Relaxed crystal structures

Sr2V5O9 (P4/mmm), relaxed in PBEsol:
{"group": "P4/mmm", "cell": {"a": 3.854, "c": 11.387}, "sites": [["Sr", "2g", 0, 0, 0.1652], ["V", "1c", 0.5, 0.5, 0], ["V", "2e", 0, 0.5, 0.5], ["V", "2h", 0.5, 0.5, 0.3346], ["O", "1b", 0, 0, 0.5], ["O", "2f", 0, 0.5, 0], ["O", "2h", 0.5, 0.5, 0.1643], ["O", "4i", 0, 0.5, 0.3311]]}

Sr2V5O9 (P4/mmm), no spin, relaxed in r2SCAN:
{"group": "P4/mmm", "cell": {"a": 3.874, "c": 11.43}, "sites": [["Sr", "2g", 0, 0, 0.1656], ["V", "1c", 0.5, 0.5, 0], ["V", "2e", 0, 0.5, 0.5], ["V", "2h", 0.5, 0.5, 0.3359], ["O", "1b", 0, 0, 0.5], ["O", "2f", 0, 0.5, 0], ["O", "2h", 0.5, 0.5, 0.1634], ["O", "4i", 0, 0.5, 0.3312]]}
